Relaxed structures from a DFT study of the reaction H* + H* → H2(g) (recombinative desorption) at two neighbouring rebonded atoms at a step's foot (Si-H and Ge-H) on H-covered Si(001)-2×1 with rebonded SB steps

They can include metastable forms and reference structures, such as a clean host or a free molecule. Learned potentials proposed many of the starting structures, and made any amorphous part.

A slab (GeH92Si203), relaxed in r2SCAN+rVV10 with the first 128 atoms held:
296
Lattice="15.3748 0 0 0 30.7495 0 0 0 22.5" pbc="T T F"
H 1.922 0.789 6
H 5.766 0.789 6
H 9.609 0.789 6
H 13.453 0.789 6
H 1.922 3.055 6
H 5.766 3.055 6
H 9.609 3.055 6
H 13.453 3.055 6
H 1.922 4.633 6
H 5.766 4.633 6
H 9.609 4.633 6
H 13.453 4.633 6
H 1.922 6.899 6
H 5.766 6.899 6
H 9.609 6.899 6
H 13.453 6.899 6
H 1.922 8.476 6
H 5.766 8.476 6
H 9.609 8.476 6
H 13.453 8.476 6
H 1.922 10.742 6
H 5.766 10.742 6
H 9.609 10.742 6
H 13.453 10.742 6
H 1.922 12.32 6
H 5.766 12.32 6
H 9.609 12.32 6
H 13.453 12.32 6
H 1.922 14.586 6
H 5.766 14.586 6
H 9.609 14.586 6
H 13.453 14.586 6
H 1.922 16.164 6
H 5.766 16.164 6
H 9.609 16.164 6
H 13.453 16.164 6
H 1.922 18.43 6
H 5.766 18.43 6
H 9.609 18.43 6
H 13.453 18.43 6
H 1.922 20.007 6
H 5.766 20.007 6
H 9.609 20.007 6
H 13.453 20.007 6
H 1.922 22.273 6
H 5.766 22.273 6
H 9.609 22.273 6
H 13.453 22.273 6
H 1.922 23.851 6
H 5.766 23.851 6
H 9.609 23.851 6
H 13.453 23.851 6
H 1.922 26.117 6
H 5.766 26.117 6
H 9.609 26.117 6
H 13.453 26.117 6
H 1.922 27.695 6
H 5.766 27.695 6
H 9.609 27.695 6
H 13.453 27.695 6
H 1.922 29.961 6
H 5.766 29.961 6
H 9.609 29.961 6
H 13.453 29.961 6
Si 1.922 1.922 6.968
Si 5.766 1.922 6.968
Si 9.609 1.922 6.968
Si 13.453 1.922 6.968
Si 1.922 5.766 6.968
Si 5.766 5.766 6.968
Si 9.609 5.766 6.968
Si 13.453 5.766 6.968
Si 1.922 9.609 6.968
Si 5.766 9.609 6.968
Si 9.609 9.609 6.968
Si 13.453 9.609 6.968
Si 1.922 13.453 6.968
Si 5.766 13.453 6.968
Si 9.609 13.453 6.968
Si 13.453 13.453 6.968
Si 1.922 17.297 6.968
Si 5.766 17.297 6.968
Si 9.609 17.297 6.968
Si 13.453 17.297 6.968
Si 1.922 21.14 6.968
Si 5.766 21.14 6.968
Si 9.609 21.14 6.968
Si 13.453 21.14 6.968
Si 1.922 24.984 6.968
Si 5.766 24.984 6.968
Si 9.609 24.984 6.968
Si 13.453 24.984 6.968
Si 1.922 28.828 6.968
Si 5.766 28.828 6.968
Si 9.609 28.828 6.968
Si 13.453 28.828 6.968
Si 0 1.922 8.327
Si 3.844 1.922 8.327
Si 7.687 1.922 8.327
Si 11.531 1.922 8.327
Si 0 5.766 8.327
Si 3.844 5.766 8.327
Si 7.687 5.766 8.327
Si 11.531 5.766 8.327
Si 0 9.609 8.327
Si 3.844 9.609 8.327
Si 7.687 9.609 8.327
Si 11.531 9.609 8.327
Si 0 13.453 8.327
Si 3.844 13.453 8.327
Si 7.687 13.453 8.327
Si 11.531 13.453 8.327
Si 0 17.297 8.327
Si 3.844 17.297 8.327
Si 7.687 17.297 8.327
Si 11.531 17.297 8.327
Si 0 21.14 8.327
Si 3.844 21.14 8.327
Si 7.687 21.14 8.327
Si 11.531 21.14 8.327
Si 0 24.984 8.327
Si 3.844 24.984 8.327
Si 7.687 24.984 8.327
Si 11.531 24.984 8.327
Si 0 28.828 8.327
Si 3.844 28.828 8.327
Si 7.687 28.828 8.327
Si 11.531 28.828 8.327
Si 0 3.844 9.63
Si 3.844 3.844 9.63
Si 7.688 3.844 9.63
Si 11.531 3.843 9.63
Si 3.864 11.527 9.615
Si 7.669 11.527 9.616
Si 11.551 11.525 9.618
Si 15.355 11.527 9.616
Si 3.863 26.911 9.616
Si 7.668 26.911 9.615
Si 11.551 26.911 9.616
Si 15.355 26.911 9.615
Si 3.869 15.38 9.669
Si 7.662 15.381 9.669
Si 11.556 15.38 9.67
Si 15.35 15.381 9.669
Si 3.876 19.219 9.71
Si 7.654 19.219 9.71
Si 11.564 19.219 9.711
Si 15.341 19.219 9.711
Si 3.868 23.057 9.669
Si 7.662 23.057 9.668
Si 11.556 23.057 9.669
Si 15.35 23.057 9.669
Si 0 7.717 9.792
Si 3.846 7.717 9.794
Si 7.684 7.717 9.793
Si 11.533 7.718 9.795
Si 3.846 30.719 9.794
Si 7.685 30.719 9.794
Si 11.533 30.719 9.794
Si 15.373 30.719 9.794
Si 1.922 3.843 10.944
Si 5.766 3.843 10.944
Si 9.609 3.842 10.944
Si 13.453 3.842 10.944
Si 1.923 11.498 10.868
Si 9.609 11.496 10.873
Si 1.922 26.94 10.869
Si 9.609 26.94 10.869
Si 5.766 11.581 10.957
Si 13.454 11.578 10.961
Si 1.922 15.381 10.953
Si 9.608 15.38 10.954
Si 1.921 19.218 11.006
Si 9.609 19.219 11.005
Si 1.922 23.056 10.953
Si 9.609 23.057 10.952
Si 5.765 26.857 10.958
Si 13.453 26.857 10.958
Si 5.766 15.429 11.073
Si 13.454 15.427 11.073
Si 5.765 23.009 11.073
Si 13.453 23.009 11.073
Si 1.923 7.757 11.234
Si 5.765 7.777 11.245
Si 9.606 7.753 11.232
Si 13.457 7.773 11.243
Si 5.765 19.219 11.173
Si 13.453 19.219 11.174
Si 1.922 30.679 11.234
Si 5.765 30.659 11.245
Si 9.609 30.679 11.234
Si 13.453 30.659 11.245
Si 1.922 13.394 12.16
Si 9.61 13.394 12.166
Si 1.922 25.043 12.161
Si 9.609 25.044 12.161
Si 5.766 13.471 12.338
Si 13.454 13.471 12.342
Si 1.921 17.269 12.304
Si 9.608 17.27 12.303
Si 1.921 21.168 12.304
Si 9.609 21.169 12.303
Si 5.765 24.967 12.338
Si 13.453 24.967 12.338
Si 1.922 2.009 12.428
Si 5.766 2.003 12.426
Si 9.609 2.009 12.429
Si 13.453 2.002 12.426
Si 1.922 5.677 12.428
Si 5.766 5.684 12.426
Si 9.609 5.675 12.428
Si 13.454 5.681 12.426
Si 1.928 9.848 12.523
Si 9.584 9.841 12.52
Si 1.922 28.588 12.525
Si 9.609 28.588 12.525
Si 5.761 9.879 12.558
Si 13.48 9.871 12.553
Si 5.765 17.274 12.555
Si 13.453 17.273 12.556
Si 5.765 21.165 12.555
Si 13.453 21.165 12.556
Si 5.765 28.558 12.559
Si 13.453 28.557 12.559
Si -0.001 2.637 13.641
Si 3.845 2.638 13.641
Si 7.686 2.637 13.641
Si 11.533 2.637 13.641
Si -0.001 5.048 13.642
Si 3.845 5.049 13.641
Si 7.685 5.048 13.642
Si 11.533 5.048 13.641
Si 0.065 13.133 13.569
Si 3.782 13.135 13.566
Si 7.749 13.135 13.569
Si 11.469 13.162 13.574
Si 0.062 25.303 13.567
Si 3.781 25.303 13.567
Si 7.75 25.304 13.566
Si 11.468 25.304 13.567
Si 0.037 10.633 13.737
Si 3.821 10.636 13.735
Si 7.7 10.634 13.737
Si 0.024 27.802 13.736
Si 3.82 27.802 13.736
Si 7.711 27.802 13.736
Si 11.507 27.802 13.736
Ge 11.509 10.622 13.772
Si 0.115 17.18 13.804
Si 3.728 17.181 13.803
Si 7.801 17.184 13.803
Si 11.414 17.19 13.803
Si 0.115 21.256 13.804
Si 3.728 21.257 13.803
Si 7.802 21.258 13.803
Si 11.415 21.26 13.803
Si 0.713 15.067 14.901
Si 3.133 15.068 14.9
Si 8.395 15.073 14.902
Si 10.816 15.085 14.907
Si 0.711 23.37 14.9
Si 3.132 23.37 14.9
Si 8.398 23.371 14.9
Si 10.819 23.372 14.9
H 0 2.111 15.039
H 3.845 2.111 15.039
H 7.686 2.111 15.039
H 11.532 2.111 15.039
H -0.001 5.574 15.039
H 3.844 5.575 15.039
H 7.687 5.574 15.039
H 11.532 5.575 15.038
Si 0.715 19.219 14.98
Si 3.129 19.219 14.98
Si 8.4 19.222 14.98
Si 10.815 19.225 14.98
H 0.05 10.14 15.145
H 3.804 10.143 15.144
H 7.719 10.14 15.146
H 0.039 28.293 15.146
H 3.804 28.294 15.146
H 7.727 28.294 15.146
H 11.492 28.294 15.145
H 11.492 10.111 15.223
H 0.229 15.068 16.314
H 3.619 15.068 16.313
H 7.907 15.074 16.315
H 11.301 15.086 16.32
H 0.227 23.369 16.313
H 3.616 23.369 16.313
H 7.913 23.37 16.313
H 11.304 23.371 16.313
H 0.221 19.219 16.39
H 3.623 19.218 16.39
H 7.906 19.221 16.39
H 11.309 19.223 16.39

A slab (GeH90Si203), relaxed in r2SCAN+rVV10 with the first 128 atoms held:
294
Lattice="15.3748 0 0 0 30.7495 0 0 0 22.5" pbc="T T F"
H 1.922 0.789 6
H 5.766 0.789 6
H 9.609 0.789 6
H 13.453 0.789 6
H 1.922 3.055 6
H 5.766 3.055 6
H 9.609 3.055 6
H 13.453 3.055 6
H 1.922 4.633 6
H 5.766 4.633 6
H 9.609 4.633 6
H 13.453 4.633 6
H 1.922 6.899 6
H 5.766 6.899 6
H 9.609 6.899 6
H 13.453 6.899 6
H 1.922 8.476 6
H 5.766 8.476 6
H 9.609 8.476 6
H 13.453 8.476 6
H 1.922 10.742 6
H 5.766 10.742 6
H 9.609 10.742 6
H 13.453 10.742 6
H 1.922 12.32 6
H 5.766 12.32 6
H 9.609 12.32 6
H 13.453 12.32 6
H 1.922 14.586 6
H 5.766 14.586 6
H 9.609 14.586 6
H 13.453 14.586 6
H 1.922 16.164 6
H 5.766 16.164 6
H 9.609 16.164 6
H 13.453 16.164 6
H 1.922 18.43 6
H 5.766 18.43 6
H 9.609 18.43 6
H 13.453 18.43 6
H 1.922 20.007 6
H 5.766 20.007 6
H 9.609 20.007 6
H 13.453 20.007 6
H 1.922 22.273 6
H 5.766 22.273 6
H 9.609 22.273 6
H 13.453 22.273 6
H 1.922 23.851 6
H 5.766 23.851 6
H 9.609 23.851 6
H 13.453 23.851 6
H 1.922 26.117 6
H 5.766 26.117 6
H 9.609 26.117 6
H 13.453 26.117 6
H 1.922 27.695 6
H 5.766 27.695 6
H 9.609 27.695 6
H 13.453 27.695 6
H 1.922 29.961 6
H 5.766 29.961 6
H 9.609 29.961 6
H 13.453 29.961 6
Si 1.922 1.922 6.968
Si 5.766 1.922 6.968
Si 9.609 1.922 6.968
Si 13.453 1.922 6.968
Si 1.922 5.766 6.968
Si 5.766 5.766 6.968
Si 9.609 5.766 6.968
Si 13.453 5.766 6.968
Si 1.922 9.609 6.968
Si 5.766 9.609 6.968
Si 9.609 9.609 6.968
Si 13.453 9.609 6.968
Si 1.922 13.453 6.968
Si 5.766 13.453 6.968
Si 9.609 13.453 6.968
Si 13.453 13.453 6.968
Si 1.922 17.297 6.968
Si 5.766 17.297 6.968
Si 9.609 17.297 6.968
Si 13.453 17.297 6.968
Si 1.922 21.14 6.968
Si 5.766 21.14 6.968
Si 9.609 21.14 6.968
Si 13.453 21.14 6.968
Si 1.922 24.984 6.968
Si 5.766 24.984 6.968
Si 9.609 24.984 6.968
Si 13.453 24.984 6.968
Si 1.922 28.828 6.968
Si 5.766 28.828 6.968
Si 9.609 28.828 6.968
Si 13.453 28.828 6.968
Si 0 1.922 8.327
Si 3.844 1.922 8.327
Si 7.687 1.922 8.327
Si 11.531 1.922 8.327
Si 0 5.766 8.327
Si 3.844 5.766 8.327
Si 7.687 5.766 8.327
Si 11.531 5.766 8.327
Si 0 9.609 8.327
Si 3.844 9.609 8.327
Si 7.687 9.609 8.327
Si 11.531 9.609 8.327
Si 0 13.453 8.327
Si 3.844 13.453 8.327
Si 7.687 13.453 8.327
Si 11.531 13.453 8.327
Si 0 17.297 8.327
Si 3.844 17.297 8.327
Si 7.687 17.297 8.327
Si 11.531 17.297 8.327
Si 0 21.14 8.327
Si 3.844 21.14 8.327
Si 7.687 21.14 8.327
Si 11.531 21.14 8.327
Si 0 24.984 8.327
Si 3.844 24.984 8.327
Si 7.687 24.984 8.327
Si 11.531 24.984 8.327
Si 0 28.828 8.327
Si 3.844 28.828 8.327
Si 7.687 28.828 8.327
Si 11.531 28.828 8.327
Si 0.001 3.843 9.63
Si 3.844 3.844 9.629
Si 7.685 3.843 9.629
Si 11.529 3.843 9.63
Si 3.874 11.529 9.611
Si 7.68 11.519 9.637
Si 11.542 11.525 9.622
Si 15.37 11.527 9.612
Si 3.863 26.911 9.615
Si 7.667 26.911 9.615
Si 11.55 26.911 9.616
Si 15.355 26.911 9.616
Si 3.872 15.381 9.667
Si 7.657 15.383 9.669
Si 11.554 15.381 9.669
Si 15.355 15.383 9.666
Si 3.876 19.219 9.71
Si 7.652 19.22 9.709
Si 11.563 19.219 9.711
Si 15.342 19.219 9.711
Si 3.868 23.057 9.668
Si 7.662 23.057 9.668
Si 11.556 23.057 9.669
Si 15.35 23.057 9.669
Si 0.007 7.713 9.784
Si 3.848 7.717 9.795
Si 7.67 7.713 9.79
Si 11.522 7.718 9.794
Si 3.845 30.719 9.794
Si 7.685 30.719 9.794
Si 11.533 30.719 9.795
Si 15.373 30.719 9.795
Si 1.922 3.843 10.944
Si 5.764 3.846 10.945
Si 9.606 3.839 10.942
Si 13.453 3.839 10.942
Si 1.934 11.498 10.867
Si 9.63 11.498 10.931
Si 13.453 11.598 10.942
Si 1.922 26.94 10.869
Si 9.609 26.941 10.868
Si 5.769 11.574 10.962
Si 1.925 15.382 10.952
Si 9.605 15.393 10.951
Si 1.922 19.219 11.006
Si 9.607 19.225 11.004
Si 1.922 23.057 10.953
Si 9.608 23.06 10.951
Si 5.765 26.858 10.957
Si 13.453 26.858 10.958
Si 5.765 15.423 11.078
Si 13.456 15.444 11.065
Si 5.765 23.011 11.072
Si 13.453 23.011 11.072
Si 9.59 7.744 11.229
Si 1.922 7.756 11.232
Si 13.457 7.752 11.216
Si 5.764 19.22 11.173
Si 13.452 19.223 11.174
Si 1.922 30.679 11.234
Si 5.765 30.66 11.245
Si 9.609 30.679 11.234
Si 13.452 30.659 11.245
Si 5.76 7.793 11.252
Si 1.934 13.394 12.159
Si 9.582 13.423 12.181
Si 1.922 25.044 12.161
Si 9.609 25.046 12.161
Si 5.779 13.465 12.34
Si 13.472 13.489 12.33
Si 1.923 17.27 12.304
Si 9.602 17.28 12.305
Si 1.921 21.169 12.304
Si 9.607 21.173 12.303
Si 5.765 24.968 12.337
Si 13.452 24.968 12.338
Si 1.922 2.01 12.428
Si 5.764 2.004 12.425
Si 9.606 2.008 12.429
Si 13.452 2.002 12.427
Si 1.922 5.677 12.428
Si 5.764 5.69 12.423
Si 9.601 5.67 12.426
Si 13.453 5.677 12.425
Si 1.927 9.848 12.521
Si 13.499 9.845 12.505
Si 1.922 28.588 12.525
Si 9.609 28.589 12.525
Si 9.413 9.785 12.58
Si 5.799 9.89 12.565
Si 5.764 17.275 12.553
Si 13.454 17.279 12.559
Si 5.764 21.167 12.554
Si 13.452 21.169 12.557
Si 5.765 28.559 12.559
Si 13.453 28.558 12.559
Ge 11.449 10.692 13.465
Si 11.473 13.248 13.543
Si 3.845 2.64 13.641
Si 7.683 2.638 13.642
Si 11.531 2.64 13.64
Si 15.373 2.637 13.641
Si 0 5.048 13.641
Si 7.679 5.049 13.643
Si 3.846 5.051 13.641
Si 11.528 5.052 13.637
Si 0.072 13.141 13.564
Si 3.791 13.124 13.567
Si 7.744 13.106 13.594
Si 0.062 25.304 13.567
Si 3.781 25.304 13.567
Si 7.749 25.307 13.566
Si 11.468 25.307 13.567
Si 0.028 10.645 13.724
Si 3.832 10.62 13.727
Si 0.024 27.803 13.736
Si 3.82 27.803 13.736
Si 7.71 27.804 13.736
Si 11.507 27.805 13.736
Si 0.117 17.183 13.805
Si 3.729 17.18 13.803
Si 7.797 17.19 13.806
Si 11.411 17.207 13.802
Si 0.115 21.258 13.804
Si 3.728 21.257 13.803
Si 7.801 21.264 13.802
Si 11.414 21.267 13.802
Si 7.639 10.554 13.975
Si 0.719 15.071 14.902
Si 3.14 15.062 14.897
Si 8.37 15.072 14.896
Si 10.791 15.121 14.921
Si 0.712 23.371 14.901
Si 3.132 23.37 14.9
Si 8.397 23.375 14.9
Si 10.817 23.377 14.901
H -0.001 2.112 15.04
H 3.843 2.113 15.039
H 7.684 2.109 15.039
H 11.531 2.118 15.04
H 3.843 5.576 15.038
H 7.686 5.575 15.04
H 11.53 5.578 15.034
H 15.371 5.576 15.038
Si 0.716 19.22 14.981
Si 3.13 19.219 14.98
Si 8.396 19.229 14.98
Si 10.81 19.237 14.983
H 0.008 10.141 15.128
H 3.8 10.138 15.139
H 0.039 28.294 15.146
H 3.804 28.294 15.146
H 7.726 28.296 15.145
H 11.491 28.296 15.145
H 0.231 15.065 16.314
H 3.619 15.068 16.311
H 7.899 15.095 16.314
H 11.3 15.1 16.325
H 0.227 23.37 16.314
H 3.617 23.37 16.314
H 7.912 23.374 16.313
H 11.303 23.374 16.314
H 0.222 19.219 16.391
H 3.623 19.219 16.39
H 7.903 19.23 16.391
H 11.308 19.231 16.391

A slab (GeH90Si203), relaxed in r2SCAN+rVV10 with the first 128 atoms held:
294
Lattice="15.3748 0 0 0 30.7495 0 0 0 22.5" pbc="T T F"
H 1.922 0.789 6
H 5.766 0.789 6
H 9.609 0.789 6
H 13.453 0.789 6
H 1.922 3.055 6
H 5.766 3.055 6
H 9.609 3.055 6
H 13.453 3.055 6
H 1.922 4.633 6
H 5.766 4.633 6
H 9.609 4.633 6
H 13.453 4.633 6
H 1.922 6.899 6
H 5.766 6.899 6
H 9.609 6.899 6
H 13.453 6.899 6
H 1.922 8.476 6
H 5.766 8.476 6
H 9.609 8.476 6
H 13.453 8.476 6
H 1.922 10.742 6
H 5.766 10.742 6
H 9.609 10.742 6
H 13.453 10.742 6
H 1.922 12.32 6
H 5.766 12.32 6
H 9.609 12.32 6
H 13.453 12.32 6
H 1.922 14.586 6
H 5.766 14.586 6
H 9.609 14.586 6
H 13.453 14.586 6
H 1.922 16.164 6
H 5.766 16.164 6
H 9.609 16.164 6
H 13.453 16.164 6
H 1.922 18.43 6
H 5.766 18.43 6
H 9.609 18.43 6
H 13.453 18.43 6
H 1.922 20.007 6
H 5.766 20.007 6
H 9.609 20.007 6
H 13.453 20.007 6
H 1.922 22.273 6
H 5.766 22.273 6
H 9.609 22.273 6
H 13.453 22.273 6
H 1.922 23.851 6
H 5.766 23.851 6
H 9.609 23.851 6
H 13.453 23.851 6
H 1.922 26.117 6
H 5.766 26.117 6
H 9.609 26.117 6
H 13.453 26.117 6
H 1.922 27.695 6
H 5.766 27.695 6
H 9.609 27.695 6
H 13.453 27.695 6
H 1.922 29.961 6
H 5.766 29.961 6
H 9.609 29.961 6
H 13.453 29.961 6
Si 1.922 1.922 6.968
Si 5.766 1.922 6.968
Si 9.609 1.922 6.968
Si 13.453 1.922 6.968
Si 1.922 5.766 6.968
Si 5.766 5.766 6.968
Si 9.609 5.766 6.968
Si 13.453 5.766 6.968
Si 1.922 9.609 6.968
Si 5.766 9.609 6.968
Si 9.609 9.609 6.968
Si 13.453 9.609 6.968
Si 1.922 13.453 6.968
Si 5.766 13.453 6.968
Si 9.609 13.453 6.968
Si 13.453 13.453 6.968
Si 1.922 17.297 6.968
Si 5.766 17.297 6.968
Si 9.609 17.297 6.968
Si 13.453 17.297 6.968
Si 1.922 21.14 6.968
Si 5.766 21.14 6.968
Si 9.609 21.14 6.968
Si 13.453 21.14 6.968
Si 1.922 24.984 6.968
Si 5.766 24.984 6.968
Si 9.609 24.984 6.968
Si 13.453 24.984 6.968
Si 1.922 28.828 6.968
Si 5.766 28.828 6.968
Si 9.609 28.828 6.968
Si 13.453 28.828 6.968
Si 0 1.922 8.327
Si 3.844 1.922 8.327
Si 7.687 1.922 8.327
Si 11.531 1.922 8.327
Si 0 5.766 8.327
Si 3.844 5.766 8.327
Si 7.687 5.766 8.327
Si 11.531 5.766 8.327
Si 0 9.609 8.327
Si 3.844 9.609 8.327
Si 7.687 9.609 8.327
Si 11.531 9.609 8.327
Si 0 13.453 8.327
Si 3.844 13.453 8.327
Si 7.687 13.453 8.327
Si 11.531 13.453 8.327
Si 0 17.297 8.327
Si 3.844 17.297 8.327
Si 7.687 17.297 8.327
Si 11.531 17.297 8.327
Si 0 21.14 8.327
Si 3.844 21.14 8.327
Si 7.687 21.14 8.327
Si 11.531 21.14 8.327
Si 0 24.984 8.327
Si 3.844 24.984 8.327
Si 7.687 24.984 8.327
Si 11.531 24.984 8.327
Si 0 28.828 8.327
Si 3.844 28.828 8.327
Si 7.687 28.828 8.327
Si 11.531 28.828 8.327
Si 0 3.843 9.629
Si 3.843 3.844 9.63
Si 7.687 3.843 9.629
Si 11.531 3.843 9.63
Si 3.862 11.527 9.613
Si 7.676 11.525 9.624
Si 11.55 11.524 9.623
Si 15.353 11.528 9.616
Si 3.863 26.911 9.615
Si 7.668 26.911 9.615
Si 11.551 26.911 9.615
Si 15.355 26.911 9.615
Si 3.867 15.381 9.668
Si 7.661 15.382 9.668
Si 11.557 15.381 9.669
Si 15.351 15.381 9.667
Si 3.876 19.219 9.71
Si 7.653 19.219 9.71
Si 11.564 19.219 9.71
Si 15.342 19.219 9.71
Si 3.868 23.057 9.668
Si 7.662 23.057 9.668
Si 11.556 23.057 9.668
Si 15.35 23.057 9.668
Si 0.002 7.715 9.79
Si 3.844 7.716 9.792
Si 7.682 7.715 9.79
Si 11.534 7.717 9.794
Si 3.846 30.719 9.794
Si 7.685 30.719 9.794
Si 11.533 30.719 9.794
Si 15.373 30.719 9.794
Si 1.922 3.843 10.944
Si 5.765 3.842 10.944
Si 9.609 3.839 10.943
Si 13.453 3.841 10.944
Si 1.921 11.498 10.866
Si 9.616 11.493 10.897
Si 1.922 26.94 10.869
Si 9.609 26.941 10.868
Si 5.768 11.582 10.956
Si 13.45 11.579 10.965
Si 1.921 15.381 10.953
Si 9.608 15.387 10.952
Si 1.921 19.219 11.006
Si 9.608 19.222 11.004
Si 1.922 23.056 10.953
Si 9.609 23.058 10.951
Si 5.765 26.858 10.957
Si 13.453 26.857 10.957
Si 5.764 15.432 11.072
Si 13.455 15.43 11.073
Si 5.765 23.011 11.072
Si 13.453 23.01 11.072
Si 9.604 7.745 11.228
Si 1.923 7.756 11.233
Si 5.763 7.772 11.24
Si 13.46 7.77 11.237
Si 5.764 19.221 11.173
Si 13.453 19.22 11.174
Si 1.922 30.679 11.234
Si 5.765 30.659 11.244
Si 9.609 30.679 11.234
Si 13.453 30.659 11.245
Si 1.922 13.393 12.159
Si 9.617 13.405 12.169
Si 1.922 25.043 12.161
Si 9.609 25.045 12.161
Si 5.759 13.474 12.335
Si 13.459 13.474 12.343
Si 1.921 17.269 12.304
Si 9.607 17.275 12.303
Si 1.921 21.168 12.304
Si 9.608 21.172 12.303
Si 5.765 24.968 12.338
Si 13.453 24.967 12.338
Si 1.922 2.009 12.428
Si 5.765 2.002 12.426
Si 9.609 2.008 12.429
Si 13.453 2.002 12.426
Si 1.922 5.677 12.428
Si 5.765 5.682 12.427
Si 9.608 5.671 12.427
Si 13.454 5.681 12.424
Si 1.927 9.848 12.52
Si 9.588 9.812 12.538
Si 13.479 9.859 12.546
Si 1.922 28.588 12.525
Si 9.609 28.589 12.525
Si 5.751 9.87 12.551
Si 5.763 17.276 12.555
Si 13.453 17.275 12.556
Si 5.764 21.167 12.555
Si 13.453 21.167 12.556
Si 5.765 28.558 12.559
Si 13.453 28.558 12.559
Si -0.001 2.637 13.641
Si 3.845 2.637 13.641
Si 7.685 2.636 13.641
Si 11.533 2.638 13.641
Si -0.001 5.048 13.641
Si 3.845 5.048 13.642
Si 7.685 5.047 13.642
Si 11.533 5.049 13.64
Si 0.067 13.13 13.569
Si 3.779 13.133 13.568
Si 7.748 13.158 13.56
Si 11.474 13.192 13.576
Si 0.062 25.303 13.567
Si 3.781 25.304 13.567
Si 7.749 25.306 13.566
Si 11.468 25.306 13.566
Si 0.034 10.628 13.73
Si 3.817 10.634 13.734
Si 7.693 10.656 13.676
Si 0.024 27.802 13.736
Si 3.82 27.802 13.736
Si 7.711 27.804 13.736
Si 11.507 27.804 13.736
Ge 11.516 10.622 13.785
Si 0.115 17.18 13.805
Si 3.727 17.182 13.804
Si 7.8 17.191 13.802
Si 11.414 17.201 13.803
Si 0.115 21.257 13.804
Si 3.727 21.257 13.804
Si 7.802 21.262 13.802
Si 11.415 21.265 13.802
Si 0.713 15.066 14.901
Si 3.133 15.068 14.901
Si 8.395 15.085 14.906
Si 10.816 15.104 14.91
Si 0.711 23.37 14.901
Si 3.132 23.37 14.9
Si 8.398 23.374 14.9
Si 10.819 23.376 14.9
H 0 2.11 15.039
H 3.844 2.111 15.039
H 7.686 2.11 15.039
H 11.532 2.113 15.039
H -0.001 5.574 15.039
H 3.844 5.574 15.039
H 7.687 5.574 15.039
H 11.532 5.576 15.037
Si 0.714 19.219 14.981
Si 3.129 19.22 14.98
Si 8.4 19.228 14.981
Si 10.815 19.233 14.981
H 0.048 10.136 15.14
H 3.804 10.14 15.142
H 0.039 28.294 15.146
H 3.804 28.294 15.146
H 7.727 28.295 15.145
H 11.491 28.295 15.145
H 0.229 15.067 16.314
H 3.618 15.068 16.313
H 7.903 15.083 16.316
H 11.302 15.102 16.323
H 0.227 23.37 16.314
H 3.616 23.37 16.314
H 7.913 23.373 16.313
H 11.304 23.373 16.313
H 0.221 19.219 16.391
H 3.622 19.219 16.39
H 7.905 19.226 16.39
H 11.309 19.229 16.39
